Relaxed structures from a DFT study of these cases:
- GeH4 adsorbed on Ge(100)-(2×1), with one H on each dimer atom
- the reaction Ge-H* + GeH4 → Ge-GeH3* + H2 on Ge(100)-(2×1), with one H on each dimer atom
- the reaction GeH4 → GeH3* + H* on Ge(100)-(2×1), with one H on each dimer atom

They can include metastable forms and reference structures, such as a clean host or a free molecule. Learned potentials proposed many of the starting structures, and made any amorphous part.

A slab (Ge57H28), relaxed in r2SCAN+rVV10 with the first 32 atoms held:
85
Lattice="11.3135 0 0 0 11.3135 0 0 0 27.5" pbc="T T F"
H 3.677 0.848 6.007
H 9.331 0.846 6
H 4.808 1.98 6.007
H 10.467 1.982 6
H 0.846 3.674 6
H 6.505 3.677 6.007
H 1.982 4.811 6
H 7.637 4.808 6.007
H 3.674 6.503 6
H 9.334 6.505 6.007
H 4.811 7.639 6
H 10.465 7.637 6.007
H 0.848 9.334 6.007
H 6.503 9.331 6
H 1.98 10.465 6.007
H 7.639 10.467 6
Ge 2.828 0 6.937
Ge 8.485 0 6.937
Ge 0 2.828 6.937
Ge 5.657 2.828 6.937
Ge 2.828 5.657 6.937
Ge 8.485 5.657 6.937
Ge 0 8.485 6.937
Ge 5.657 8.485 6.937
Ge 1.414 1.414 8.352
Ge 7.071 1.414 8.352
Ge 4.243 4.243 8.352
Ge 9.899 4.243 8.352
Ge 1.414 7.071 8.352
Ge 7.071 7.071 8.352
Ge 4.243 9.899 8.352
Ge 9.899 9.899 8.352
Ge 11.291 0.022 9.758
Ge 8.507 2.807 9.757
Ge 2.806 2.852 9.758
Ge 0.023 5.635 9.759
Ge 5.634 5.679 9.758
Ge 2.85 8.462 9.758
Ge 8.464 8.507 9.758
Ge 5.679 11.292 9.758
Ge 4.243 1.416 11.084
Ge 7.07 4.242 11.083
Ge 9.901 7.072 11.084
Ge 1.414 9.898 11.083
Ge 9.901 1.416 11.252
Ge 1.415 4.244 11.256
Ge 4.239 7.068 11.255
Ge 7.071 9.899 11.253
Ge 2.828 0 12.442
Ge 5.656 2.83 12.448
Ge 8.485 5.656 12.442
Ge 0.002 8.484 12.448
Ge 8.487 0.002 12.71
Ge 0.001 2.83 12.714
Ge 2.827 5.656 12.723
Ge 5.654 8.483 12.708
Ge 1.497 1.331 14.002
Ge 6.992 1.497 13.999
Ge 4.326 4.159 14.013
Ge 9.816 4.327 14.002
Ge 7.15 6.989 13.995
Ge 1.33 7.155 14.013
Ge 9.983 9.821 13.999
Ge 4.16 9.979 13.996
Ge 5.134 0.521 15.254
Ge 3.369 2.282 15.259
Ge 7.955 3.36 15.261
Ge 6.193 5.128 15.263
Ge 10.767 6.199 15.26
Ge 9.006 7.963 15.253
Ge 2.299 9.022 15.264
Ge 0.531 10.784 15.262
H 2.718 5.554 16.508
H 5.508 0.143 16.698
H 3 2.631 16.711
H 8.334 2.982 16.703
H 5.828 5.513 16.706
H 11.115 5.83 16.712
H 8.628 8.338 16.697
H 2.684 8.658 16.707
H 0.152 11.163 16.704
Ge 2.535 5.369 18.01
H 1.483 4.3 18.263
H 3.859 4.938 18.625
H 2.083 6.686 18.624

A slab (Ge57H28), relaxed in r2SCAN+rVV10 with the first 32 atoms held:
85
Lattice="11.3135 0 0 0 11.3135 0 0 0 27.5" pbc="T T F"
H 3.677 0.848 6.007
H 9.331 0.846 6
H 4.808 1.98 6.007
H 10.467 1.982 6
H 0.846 3.674 6
H 6.505 3.677 6.007
H 1.982 4.811 6
H 7.637 4.808 6.007
H 3.674 6.503 6
H 9.334 6.505 6.007
H 4.811 7.639 6
H 10.465 7.637 6.007
H 0.848 9.334 6.007
H 6.503 9.331 6
H 1.98 10.465 6.007
H 7.639 10.467 6
Ge 2.828 0 6.937
Ge 8.485 0 6.937
Ge 0 2.828 6.937
Ge 5.657 2.828 6.937
Ge 2.828 5.657 6.937
Ge 8.485 5.657 6.937
Ge 0 8.485 6.937
Ge 5.657 8.485 6.937
Ge 1.414 1.414 8.352
Ge 7.071 1.414 8.352
Ge 4.243 4.243 8.352
Ge 9.899 4.243 8.352
Ge 1.414 7.071 8.352
Ge 7.071 7.071 8.352
Ge 4.243 9.899 8.352
Ge 9.899 9.899 8.352
Ge 11.29 0.022 9.758
Ge 8.507 2.806 9.759
Ge 2.806 2.85 9.757
Ge 0.022 5.635 9.758
Ge 5.635 5.679 9.758
Ge 2.85 8.463 9.758
Ge 8.463 8.509 9.758
Ge 5.68 11.292 9.758
Ge 4.243 1.415 11.083
Ge 7.07 4.241 11.083
Ge 9.9 7.072 11.082
Ge 1.413 9.899 11.083
Ge 9.898 1.413 11.256
Ge 1.413 4.241 11.253
Ge 4.242 7.07 11.253
Ge 7.074 9.903 11.255
Ge 2.827 0.001 12.442
Ge 5.658 2.826 12.447
Ge 8.485 5.658 12.44
Ge 11.312 8.486 12.446
Ge 8.486 0.001 12.723
Ge -0.001 2.827 12.714
Ge 2.827 5.655 12.71
Ge 5.658 8.488 12.708
Ge 1.497 1.33 14.002
Ge 6.987 1.498 14.013
Ge 4.322 4.16 13.999
Ge 9.816 4.327 13.998
Ge 7.154 6.992 13.995
Ge 1.332 7.151 13.998
Ge 9.983 9.816 14.011
Ge 4.162 9.982 13.994
Ge 5.119 0.53 15.261
Ge 3.358 2.298 15.26
Ge 7.947 3.375 15.256
Ge 6.181 5.135 15.254
Ge 10.783 6.187 15.259
Ge 9.016 7.949 15.261
Ge 2.306 9.009 15.253
Ge 0.544 10.773 15.26
H 8.583 0.11 16.511
H 5.482 0.14 16.703
H 2.979 2.675 16.703
H 8.325 3.028 16.706
H 5.807 5.513 16.697
H 11.16 5.806 16.701
H 8.633 8.316 16.704
H 2.684 8.633 16.697
H 0.192 11.141 16.711
Ge 8.706 0.309 18.018
H 9.839 1.28 18.309
H 7.4 0.874 18.555
H 9 10.283 18.676

A slab (Ge57H28), relaxed in r2SCAN+rVV10 with the first 32 atoms held:
85
Lattice="11.3135 0 0 0 11.3135 0 0 0 27.5" pbc="T T F"
H 3.677 0.848 6.007
H 9.331 0.846 6
H 4.808 1.98 6.007
H 10.467 1.982 6
H 0.846 3.674 6
H 6.505 3.677 6.007
H 1.982 4.811 6
H 7.637 4.808 6.007
H 3.674 6.503 6
H 9.334 6.505 6.007
H 4.811 7.639 6
H 10.465 7.637 6.007
H 0.848 9.334 6.007
H 6.503 9.331 6
H 1.98 10.465 6.007
H 7.639 10.467 6
Ge 2.828 0 6.937
Ge 8.485 0 6.937
Ge 0 2.828 6.937
Ge 5.657 2.828 6.937
Ge 2.828 5.657 6.937
Ge 8.485 5.657 6.937
Ge 0 8.485 6.937
Ge 5.657 8.485 6.937
Ge 1.414 1.414 8.352
Ge 7.071 1.414 8.352
Ge 4.243 4.243 8.352
Ge 9.899 4.243 8.352
Ge 1.414 7.071 8.352
Ge 7.071 7.071 8.352
Ge 4.243 9.899 8.352
Ge 9.899 9.899 8.352
Ge 11.291 0.022 9.758
Ge 8.506 2.807 9.758
Ge 2.807 2.851 9.758
Ge 0.024 5.635 9.758
Ge 5.634 5.679 9.759
Ge 2.851 8.462 9.758
Ge 8.462 8.507 9.758
Ge 5.679 11.292 9.758
Ge 4.243 1.415 11.084
Ge 7.069 4.242 11.084
Ge 9.901 7.072 11.082
Ge 1.414 9.898 11.082
Ge 9.899 1.414 11.253
Ge 1.417 4.245 11.255
Ge 4.24 7.069 11.256
Ge 7.069 9.899 11.253
Ge 5.654 2.831 12.449
Ge 8.487 5.656 12.44
Ge 0.001 8.484 12.446
Ge 2.829 11.311 12.441
Ge 8.484 0 12.711
Ge 0.002 2.83 12.708
Ge 2.829 5.657 12.723
Ge 5.655 8.484 12.712
Ge 1.497 1.332 13.993
Ge 6.988 1.496 14.001
Ge 4.325 4.16 14.016
Ge 9.82 4.326 13.997
Ge 7.155 6.988 13.995
Ge 1.33 7.155 14.01
Ge 9.979 9.818 13.999
Ge 4.158 9.981 14.002
Ge 5.126 0.528 15.26
Ge 3.357 2.288 15.259
Ge 7.961 3.356 15.256
Ge 6.202 5.124 15.258
Ge 10.777 6.19 15.261
Ge 9.014 7.955 15.257
Ge 2.29 9.026 15.261
Ge 0.526 10.789 15.255
H 2.925 5.685 16.553
H 5.502 0.15 16.703
H 2.962 2.643 16.703
H 8.341 2.982 16.699
H 5.856 5.512 16.706
H 11.145 5.808 16.704
H 8.632 8.333 16.699
H 2.662 8.666 16.709
H 0.151 11.17 16.697
Ge 3.107 5.687 18.067
H 3.911 4.464 18.479
H 3.848 6.949 18.483
H 1.74 5.651 18.735

A slab (Ge57H28), relaxed in r2SCAN+rVV10 with the first 32 atoms held:
85
Lattice="11.3135 0 0 0 11.3135 0 0 0 27.5" pbc="T T F"
H 3.677 0.848 6.007
H 9.331 0.846 6
H 4.808 1.98 6.007
H 10.467 1.982 6
H 0.846 3.674 6
H 6.505 3.677 6.007
H 1.982 4.811 6
H 7.637 4.808 6.007
H 3.674 6.503 6
H 9.334 6.505 6.007
H 4.811 7.639 6
H 10.465 7.637 6.007
H 0.848 9.334 6.007
H 6.503 9.331 6
H 1.98 10.465 6.007
H 7.639 10.467 6
Ge 2.828 0 6.937
Ge 8.485 0 6.937
Ge 0 2.828 6.937
Ge 5.657 2.828 6.937
Ge 2.828 5.657 6.937
Ge 8.485 5.657 6.937
Ge 0 8.485 6.937
Ge 5.657 8.485 6.937
Ge 1.414 1.414 8.352
Ge 7.071 1.414 8.352
Ge 4.243 4.243 8.352
Ge 9.899 4.243 8.352
Ge 1.414 7.071 8.352
Ge 7.071 7.071 8.352
Ge 4.243 9.899 8.352
Ge 9.899 9.899 8.352
Ge 11.291 0.021 9.758
Ge 8.508 2.805 9.757
Ge 2.806 2.852 9.757
Ge 0.022 5.636 9.758
Ge 5.633 5.679 9.758
Ge 2.849 8.463 9.758
Ge 8.464 8.507 9.758
Ge 5.68 11.291 9.757
Ge 4.244 1.415 11.079
Ge 7.07 4.241 11.079
Ge 9.901 7.073 11.086
Ge 1.413 9.898 11.085
Ge 9.899 1.412 11.254
Ge 1.414 4.245 11.254
Ge 4.24 7.071 11.254
Ge 7.073 9.9 11.254
Ge 2.83 0.001 12.439
Ge 5.656 2.828 12.443
Ge 8.484 5.654 12.438
Ge 0 8.487 12.454
Ge 8.487 -0.001 12.717
Ge 0 2.828 12.709
Ge 2.826 5.659 12.718
Ge 5.656 8.485 12.709
Ge 1.499 1.332 13.994
Ge 6.988 1.498 14.001
Ge 4.326 4.16 14.001
Ge 9.815 4.324 13.995
Ge 7.151 6.984 13.992
Ge 1.33 7.155 14.014
Ge 9.982 9.818 14.015
Ge 4.16 9.984 13.996
Ge 5.125 0.531 15.258
Ge 3.359 2.296 15.257
Ge 7.954 3.361 15.258
Ge 6.189 5.126 15.258
Ge 10.776 6.181 15.263
Ge 9.008 7.946 15.258
Ge 2.303 9.022 15.265
Ge 0.538 10.791 15.264
H 5.501 0.152 16.701
H 2.978 2.672 16.7
H 8.335 2.984 16.7
H 5.814 5.508 16.7
H 11.146 5.785 16.703
H 8.599 8.313 16.695
H 2.7 8.652 16.704
H 0.172 11.195 16.702
H 0.097 8.485 17.579
Ge 10.726 8.668 18.927
H 9.79 9.864 18.855
H 9.932 7.412 19.253
H 0.468 8.904 19.996

A slab (Ge57H28), relaxed in r2SCAN+rVV10 with the first 32 atoms held:
85
Lattice="11.3135 0 0 0 11.3135 0 0 0 27.5" pbc="T T F"
H 3.677 0.848 6.007
H 9.331 0.846 6
H 4.808 1.98 6.007
H 10.467 1.982 6
H 0.846 3.674 6
H 6.505 3.677 6.007
H 1.982 4.811 6
H 7.637 4.808 6.007
H 3.674 6.503 6
H 9.334 6.505 6.007
H 4.811 7.639 6
H 10.465 7.637 6.007
H 0.848 9.334 6.007
H 6.503 9.331 6
H 1.98 10.465 6.007
H 7.639 10.467 6
Ge 2.828 0 6.937
Ge 8.485 0 6.937
Ge 0 2.828 6.937
Ge 5.657 2.828 6.937
Ge 2.828 5.657 6.937
Ge 8.485 5.657 6.937
Ge 0 8.485 6.937
Ge 5.657 8.485 6.937
Ge 1.414 1.414 8.352
Ge 7.071 1.414 8.352
Ge 4.243 4.243 8.352
Ge 9.899 4.243 8.352
Ge 1.414 7.071 8.352
Ge 7.071 7.071 8.352
Ge 4.243 9.899 8.352
Ge 9.899 9.899 8.352
Ge 11.291 0.021 9.758
Ge 8.507 2.805 9.758
Ge 2.806 2.852 9.757
Ge 0.022 5.636 9.758
Ge 5.633 5.679 9.758
Ge 2.849 8.463 9.759
Ge 8.464 8.507 9.759
Ge 5.681 11.291 9.757
Ge 4.244 1.415 11.079
Ge 7.07 4.241 11.081
Ge 9.901 7.072 11.085
Ge 1.412 9.898 11.086
Ge 9.899 1.412 11.254
Ge 1.415 4.245 11.254
Ge 4.24 7.071 11.254
Ge 7.072 9.899 11.254
Ge 2.831 0.001 12.439
Ge 5.656 2.828 12.444
Ge 8.484 5.655 12.44
Ge -0.001 8.485 12.453
Ge 8.486 -0.001 12.717
Ge 0 2.829 12.709
Ge 2.827 5.659 12.718
Ge 5.657 8.485 12.711
Ge 1.5 1.334 13.993
Ge 6.987 1.497 14.002
Ge 4.326 4.16 14.002
Ge 9.816 4.325 13.997
Ge 7.153 6.986 13.995
Ge 1.33 7.155 14.013
Ge 9.98 9.816 14.014
Ge 4.161 9.984 13.997
Ge 5.125 0.531 15.259
Ge 3.359 2.296 15.259
Ge 7.954 3.36 15.258
Ge 6.189 5.126 15.259
Ge 10.777 6.183 15.265
Ge 9.01 7.947 15.264
Ge 2.302 9.023 15.264
Ge 0.538 10.79 15.257
H 5.501 0.151 16.702
H 2.977 2.672 16.701
H 8.335 2.983 16.701
H 5.813 5.506 16.701
H 11.15 5.784 16.703
H 8.608 8.317 16.702
H 2.7 8.651 16.703
H 0.166 11.199 16.693
H 0.01 8.362 17.64
Ge 11.163 9.122 18.949
H 9.939 10.02 18.86
H 1.091 9.968 19.188
H 10.988 8.129 20.089

A slab (Ge57H28), relaxed in r2SCAN+rVV10 with the first 32 atoms held:
85
Lattice="11.3135 0 0 0 11.3135 0 0 0 27.5" pbc="T T F"
H 3.677 0.848 6.007
H 9.331 0.846 6
H 4.808 1.98 6.007
H 10.467 1.982 6
H 0.846 3.674 6
H 6.505 3.677 6.007
H 1.982 4.811 6
H 7.637 4.808 6.007
H 3.674 6.503 6
H 9.334 6.505 6.007
H 4.811 7.639 6
H 10.465 7.637 6.007
H 0.848 9.334 6.007
H 6.503 9.331 6
H 1.98 10.465 6.007
H 7.639 10.467 6
Ge 2.828 0 6.937
Ge 8.485 0 6.937
Ge 0 2.828 6.937
Ge 5.657 2.828 6.937
Ge 2.828 5.657 6.937
Ge 8.485 5.657 6.937
Ge 0 8.485 6.937
Ge 5.657 8.485 6.937
Ge 1.414 1.414 8.352
Ge 7.071 1.414 8.352
Ge 4.243 4.243 8.352
Ge 9.899 4.243 8.352
Ge 1.414 7.071 8.352
Ge 7.071 7.071 8.352
Ge 4.243 9.899 8.352
Ge 9.899 9.899 8.352
Ge 11.291 0.021 9.758
Ge 8.508 2.804 9.757
Ge 2.806 2.852 9.757
Ge 0.022 5.637 9.758
Ge 5.633 5.679 9.758
Ge 2.849 8.463 9.758
Ge 8.464 8.507 9.758
Ge 5.681 11.291 9.757
Ge 4.244 1.415 11.078
Ge 7.07 4.241 11.079
Ge 9.901 7.074 11.086
Ge 1.412 9.898 11.086
Ge 9.899 1.412 11.254
Ge 1.414 4.245 11.253
Ge 4.24 7.071 11.254
Ge 7.073 9.899 11.254
Ge 2.831 0.001 12.437
Ge 5.656 2.828 12.442
Ge 8.485 5.653 12.437
Ge 11.312 8.487 12.456
Ge 0 2.829 12.708
Ge 2.826 5.659 12.718
Ge 5.656 8.485 12.709
Ge 8.487 11.312 12.718
Ge 1.501 1.333 13.991
Ge 6.987 1.498 14.001
Ge 4.326 4.16 14.001
Ge 9.815 4.324 13.995
Ge 7.151 6.984 13.99
Ge 1.33 7.155 14.015
Ge 9.981 9.818 14.02
Ge 4.161 9.984 13.996
Ge 5.125 0.531 15.258
Ge 3.359 2.296 15.257
Ge 7.954 3.36 15.257
Ge 6.189 5.126 15.257
Ge 10.776 6.181 15.264
Ge 9.006 7.943 15.259
Ge 2.304 9.023 15.264
Ge 0.541 10.793 15.262
H 5.501 0.152 16.7
H 2.977 2.671 16.699
H 8.335 2.983 16.7
H 5.814 5.508 16.699
H 11.145 5.785 16.704
H 8.595 8.303 16.697
H 2.699 8.655 16.705
H 0.181 11.204 16.699
H 0.05 8.474 17.532
H 9.773 9.984 18.693
Ge 10.796 8.878 18.887
H 10.132 7.668 19.526
H 0.616 9.375 19.772

A slab (Ge57H28), relaxed in r2SCAN+rVV10 with the first 32 atoms held:
85
Lattice="11.3135 0 0 0 11.3135 0 0 0 27.5" pbc="T T F"
H 3.677 0.848 6.007
H 9.331 0.846 6
H 4.808 1.98 6.007
H 10.467 1.982 6
H 0.846 3.674 6
H 6.505 3.677 6.007
H 1.982 4.811 6
H 7.637 4.808 6.007
H 3.674 6.503 6
H 9.334 6.505 6.007
H 4.811 7.639 6
H 10.465 7.637 6.007
H 0.848 9.334 6.007
H 6.503 9.331 6
H 1.98 10.465 6.007
H 7.639 10.467 6
Ge 2.828 0 6.937
Ge 8.485 0 6.937
Ge 0 2.828 6.937
Ge 5.657 2.828 6.937
Ge 2.828 5.657 6.937
Ge 8.485 5.657 6.937
Ge 0 8.485 6.937
Ge 5.657 8.485 6.937
Ge 1.414 1.414 8.352
Ge 7.071 1.414 8.352
Ge 4.243 4.243 8.352
Ge 9.899 4.243 8.352
Ge 1.414 7.071 8.352
Ge 7.071 7.071 8.352
Ge 4.243 9.899 8.352
Ge 9.899 9.899 8.352
Ge 5.67 0 9.758
Ge 11.292 0.021 9.756
Ge 2.825 2.844 9.756
Ge 8.513 2.801 9.759
Ge 0 5.644 9.758
Ge 5.629 5.685 9.76
Ge 2.853 8.461 9.759
Ge 8.469 8.488 9.757
Ge 4.268 1.446 11.132
Ge 7.07 4.243 11.074
Ge 9.868 7.045 11.132
Ge 1.416 9.898 11.08
Ge 1.414 4.245 11.202
Ge 7.069 9.899 11.202
Ge 9.905 1.409 11.257
Ge 4.24 7.073 11.263
Ge 2.834 0.002 12.443
Ge 11.312 8.479 12.443
Ge 5.704 2.875 12.514
Ge 8.438 5.609 12.513
Ge 0.038 2.838 12.674
Ge 2.799 5.636 12.681
Ge 5.677 8.516 12.68
Ge 8.475 11.276 12.673
Ge 1.502 1.335 13.992
Ge 7.021 1.445 13.995
Ge 4.289 4.188 14.019
Ge 9.868 4.293 13.995
Ge 7.124 7.026 14.017
Ge 1.333 7.147 13.994
Ge 9.978 9.811 13.992
Ge 4.166 9.981 13.994
Ge 2.295 9.019 15.247
Ge 0.528 10.786 15.245
Ge 5.132 0.526 15.261
Ge 3.363 2.294 15.266
Ge 10.787 6.181 15.261
Ge 9.019 7.95 15.266
Ge 8.531 2.782 15.351
Ge 5.466 5.848 15.373
H 4.377 6.937 15.52
H 9.482 1.832 16.097
H 7.754 3.557 16.418
H 5.505 0.15 16.706
H 2.98 2.656 16.712
H 11.164 5.807 16.705
H 8.657 8.334 16.711
H 2.663 8.651 16.695
H 0.149 11.163 16.688
Ge 6.02 5.305 17.668
H 5.729 3.842 17.981
H 7.488 5.592 17.966
H 5.155 6.184 18.57

A slab (Ge57H26), relaxed in r2SCAN+rVV10 with the first 32 atoms held:
83
Lattice="11.3135 0 0 0 11.3135 0 0 0 27.5" pbc="T T F"
H 3.677 0.848 6.007
H 9.331 0.846 6
H 4.808 1.98 6.007
H 10.467 1.982 6
H 0.846 3.674 6
H 6.505 3.677 6.007
H 1.982 4.811 6
H 7.637 4.808 6.007
H 3.674 6.503 6
H 9.334 6.505 6.007
H 4.811 7.639 6
H 10.465 7.637 6.007
H 0.848 9.334 6.007
H 6.503 9.331 6
H 1.98 10.465 6.007
H 7.639 10.467 6
Ge 2.828 0 6.937
Ge 8.485 0 6.937
Ge 0 2.828 6.937
Ge 5.657 2.828 6.937
Ge 2.828 5.657 6.937
Ge 8.485 5.657 6.937
Ge 0 8.485 6.937
Ge 5.657 8.485 6.937
Ge 1.414 1.414 8.352
Ge 7.071 1.414 8.352
Ge 4.243 4.243 8.352
Ge 9.899 4.243 8.352
Ge 1.414 7.071 8.352
Ge 7.071 7.071 8.352
Ge 4.243 9.899 8.352
Ge 9.899 9.899 8.352
Ge 11.292 0.022 9.757
Ge 8.507 2.806 9.758
Ge 2.806 2.851 9.757
Ge 0.022 5.635 9.758
Ge 5.635 5.679 9.758
Ge 2.851 8.462 9.758
Ge 8.462 8.507 9.757
Ge 5.679 11.291 9.758
Ge 4.243 1.415 11.083
Ge 7.071 4.242 11.084
Ge 9.897 7.071 11.082
Ge 1.414 9.899 11.083
Ge 9.9 1.413 11.254
Ge 1.415 4.242 11.254
Ge 4.244 7.07 11.254
Ge 7.071 9.898 11.254
Ge 2.828 0.001 12.443
Ge 5.656 2.829 12.445
Ge 8.485 5.657 12.445
Ge 11.311 8.486 12.441
Ge 0.002 2.828 12.713
Ge 2.83 5.656 12.714
Ge 5.658 8.483 12.715
Ge 8.486 11.312 12.713
Ge 1.499 1.332 14.003
Ge 6.988 1.495 14
Ge 4.326 4.159 14.006
Ge 9.819 4.325 14.001
Ge 7.155 6.987 14.006
Ge 1.333 7.159 13.995
Ge 9.982 9.815 14.003
Ge 4.156 9.979 13.999
Ge 5.126 0.527 15.259
Ge 3.362 2.294 15.264
Ge 7.957 3.356 15.259
Ge 6.193 5.121 15.263
Ge 10.787 6.188 15.258
Ge 9.02 7.951 15.264
Ge 2.303 9.009 15.277
Ge 0.535 10.778 15.258
H 5.51 0.154 16.702
H 2.985 2.67 16.707
H 8.335 2.979 16.702
H 5.824 5.492 16.71
H 11.164 5.807 16.701
H 8.645 8.329 16.707
H 0.159 11.153 16.704
H 3.889 7.211 17.484
Ge 2.904 8.377 17.53
H 1.661 7.943 18.301
H 3.558 9.544 18.263
